Relaxed structures: V10Mn

Films of V10Mn with (001) faces were cut to different thicknesses. Each has the bulk's composition, and bare surfaces. Indices refer to the conventional cell of the ordered crystal (C2/m). On the cubic axes of the simpler crystal in which V and Mn aren't told apart, (001) is of the type {311}. The in-plane lattice was held at the bulk's, and all atoms relaxed.

The (001) surface of V10Mn (C2/m), 4.9 Å film, spin-polarized, relaxed in r2SCAN (doubtful):
11
Lattice="7.2621 0.0205 0 -1.2049 3.9855 0 0 0 17.3012" pbc="T T F"
V 0.858 0.259 6.539
V 3.497 1.057 6.904
V 5.982 1.808 7.272
V 1.171 2.529 7.836
V 3.632 3.273 8.248
Mn 0.005 0.002 8.651
V 2.435 0.736 9.053
V 4.897 1.48 9.465
V 0.085 2.201 10.029
V 2.571 2.952 10.398
V 5.21 3.75 10.762

The (001) surface of V10Mn (C2/m), 4.9 Å film, spin-polarized, relaxed in PBEsol:
11
Lattice="7.18 -0.0004 0 -1.2027 3.9783 0 0 0 17.3012" pbc="T T F"
V 0.871 0.263 6.679
V 3.429 1.037 6.984
V 5.916 1.788 7.423
V 1.14 2.516 7.784
V 3.606 3.261 8.259
Mn 0.005 0.002 8.651
V 2.381 0.72 9.042
V 4.847 1.465 9.517
V 0.072 2.193 9.878
V 2.559 2.944 10.318
V 5.116 3.718 10.622

The (001) surface of V10Mn (C2/m), 4.9 Å film, spin-polarized, relaxed in r2SCAN+rVV10 (doubtful):
11
Lattice="7.244 0.0212 0 -1.2014 3.9742 0 0 0 17.3012" pbc="T T F"
V 0.853 0.258 6.542
V 3.489 1.055 6.905
V 5.967 1.804 7.276
V 1.172 2.523 7.835
V 3.629 3.266 8.242
Mn 0.005 0.002 8.651
V 2.424 0.733 9.059
V 4.881 1.475 9.466
V 0.086 2.195 10.025
V 2.564 2.944 10.396
V 5.2 3.741 10.759

The (001) surface of V10Mn (C2/m), 9.7 Å film, relaxed in r2SCAN:
22
Lattice="7.2621 0.0205 0 -1.2049 3.9855 0 0 0 22.1651" pbc="T T F"
V 0.719 0.217 6.744
V 3.358 1.015 6.933
V 5.839 1.765 7.455
V 1.075 2.5 7.736
V 3.585 3.259 8.142
Mn 5.971 3.98 8.707
V 2.324 0.703 9.019
V 4.76 1.439 9.503
V -0.076 2.152 9.981
V 2.36 2.888 10.432
V 4.829 3.635 10.834
V 1.244 0.376 11.331
V 3.712 1.122 11.733
V 6.148 1.859 12.184
V 1.313 2.572 12.662
V 3.748 3.308 13.146
Mn 0.102 0.031 13.459
V 2.488 0.752 14.023
V 4.998 1.511 14.429
V 0.233 2.245 14.71
V 2.715 2.996 15.233
V 5.353 3.793 15.421

The (001) surface of V10Mn (C2/m), 9.7 Å film, relaxed in PBEsol:
22
Lattice="7.18 -0.0004 0 -1.2027 3.9783 0 0 0 22.1651" pbc="T T F"
V 0.729 0.22 6.778
V 3.337 1.009 6.98
V 5.789 1.75 7.45
V 1.056 2.49 7.773
V 3.534 3.239 8.168
Mn 5.896 3.953 8.722
V 2.305 0.697 9.05
V 4.713 1.425 9.503
V -0.074 2.149 9.994
V 2.332 2.876 10.442
V 4.765 3.611 10.84
V 1.228 0.371 11.325
V 3.661 1.107 11.723
V 6.067 1.834 12.172
V 1.279 2.558 12.662
V 3.687 3.286 13.115
Mn 0.097 0.029 13.444
V 2.459 0.743 13.997
V 4.936 1.492 14.392
V 0.203 2.232 14.715
V 2.656 2.974 15.185
V 5.263 3.762 15.387

The (001) surface of V10Mn (C2/m), 9.7 Å film, relaxed in r2SCAN+rVV10:
22
Lattice="7.244 0.0212 0 -1.2014 3.9742 0 0 0 22.1651" pbc="T T F"
V 0.722 0.218 6.745
V 3.354 1.014 6.932
V 5.83 1.763 7.455
V 1.079 2.495 7.74
V 3.583 3.252 8.146
Mn 5.961 3.971 8.712
V 2.322 0.702 9.024
V 4.751 1.436 9.506
V -0.072 2.147 9.982
V 2.357 2.881 10.432
V 4.819 3.625 10.834
V 1.239 0.375 11.331
V 3.701 1.119 11.733
V 6.13 1.853 12.183
V 1.307 2.564 12.659
V 3.736 3.298 13.141
Mn 0.097 0.029 13.453
V 2.475 0.748 14.019
V 4.979 1.505 14.425
V 0.227 2.237 14.71
V 2.704 2.986 15.233
V 5.336 3.782 15.42

The (001) surface of V10Mn (C2/m), 14.6 Å film, relaxed in r2SCAN:
33
Lattice="7.2621 0.0205 0 -1.2049 3.9855 0 0 0 27.029" pbc="T T F"
V 0.752 0.227 6.723
V 3.376 1.02 6.907
V 5.871 1.775 7.44
V 1.107 2.51 7.712
V 3.612 3.267 8.125
Mn 5.996 3.988 8.689
V 2.347 0.709 9.011
V 4.778 1.445 9.478
V -0.061 2.157 9.965
V 2.388 2.897 10.387
V 4.839 3.638 10.815
V 1.182 0.357 11.362
V 3.675 1.111 11.697
V 6.084 1.839 12.222
V 1.243 2.551 12.611
V 3.697 3.292 13.077
Mn 0.01 0.003 13.514
V 2.381 0.72 13.952
V 4.835 1.462 14.418
V -0.007 2.173 14.807
V 2.403 2.901 15.332
V 4.895 3.655 15.667
V 1.239 0.375 16.214
V 3.69 1.116 16.642
V 6.138 1.856 17.064
V 1.299 2.568 17.55
V 3.731 3.303 18.018
Mn 0.082 0.025 18.34
V 2.466 0.745 18.904
V 4.971 1.503 19.317
V 0.207 2.237 19.589
V 2.702 2.992 20.122
V 5.325 3.785 20.306

The (001) surface of V10Mn (C2/m), 14.6 Å film, relaxed in PBEsol:
33
Lattice="7.18 -0.0004 0 -1.2027 3.9783 0 0 0 27.029" pbc="T T F"
V 0.745 0.225 6.78
V 3.347 1.012 6.975
V 5.806 1.755 7.461
V 1.074 2.495 7.772
V 3.543 3.242 8.17
Mn 5.907 3.957 8.729
V 2.315 0.7 9.058
V 4.719 1.427 9.501
V -0.073 2.149 9.994
V 2.346 2.88 10.417
V 4.767 3.612 10.847
V 1.166 0.353 11.37
V 3.62 1.094 11.713
V 6.004 1.815 12.223
V 1.211 2.537 12.631
V 3.636 3.27 13.08
Mn 0.01 0.003 13.514
V 2.362 0.714 13.948
V 4.787 1.447 14.398
V -0.006 2.169 14.806
V 2.377 2.89 15.316
V 4.831 3.631 15.659
V 1.231 0.372 16.182
V 3.652 1.104 16.612
V 6.07 1.835 17.035
V 1.279 2.558 17.528
V 3.683 3.284 17.971
Mn 0.09 0.027 18.3
V 2.454 0.742 18.859
V 4.924 1.489 19.257
V 0.191 2.229 19.568
V 2.651 2.972 20.054
V 5.253 3.759 20.249

The (001) surface of V10Mn (C2/m), 14.6 Å film, relaxed in r2SCAN+rVV10:
33
Lattice="7.244 0.0212 0 -1.2014 3.9742 0 0 0 27.029" pbc="T T F"
V 0.752 0.227 6.73
V 3.374 1.02 6.911
V 5.861 1.772 7.446
V 1.11 2.504 7.721
V 3.609 3.26 8.132
Mn 5.986 3.978 8.7
V 2.344 0.709 9.021
V 4.77 1.442 9.487
V -0.057 2.151 9.972
V 2.385 2.89 10.393
V 4.83 3.629 10.82
V 1.182 0.357 11.365
V 3.665 1.108 11.701
V 6.07 1.835 12.224
V 1.24 2.544 12.615
V 3.688 3.284 13.077
Mn 0.01 0.003 13.514
V 2.375 0.718 13.952
V 4.823 1.458 14.414
V -0.007 2.167 14.805
V 2.398 2.894 15.328
V 4.881 3.644 15.664
V 1.233 0.373 16.209
V 3.678 1.112 16.636
V 6.12 1.85 17.057
V 1.293 2.56 17.542
V 3.719 3.293 18.008
Mn 0.076 0.023 18.329
V 2.454 0.742 18.897
V 4.953 1.497 19.308
V 0.202 2.23 19.583
V 2.689 2.982 20.118
V 5.311 3.774 20.299
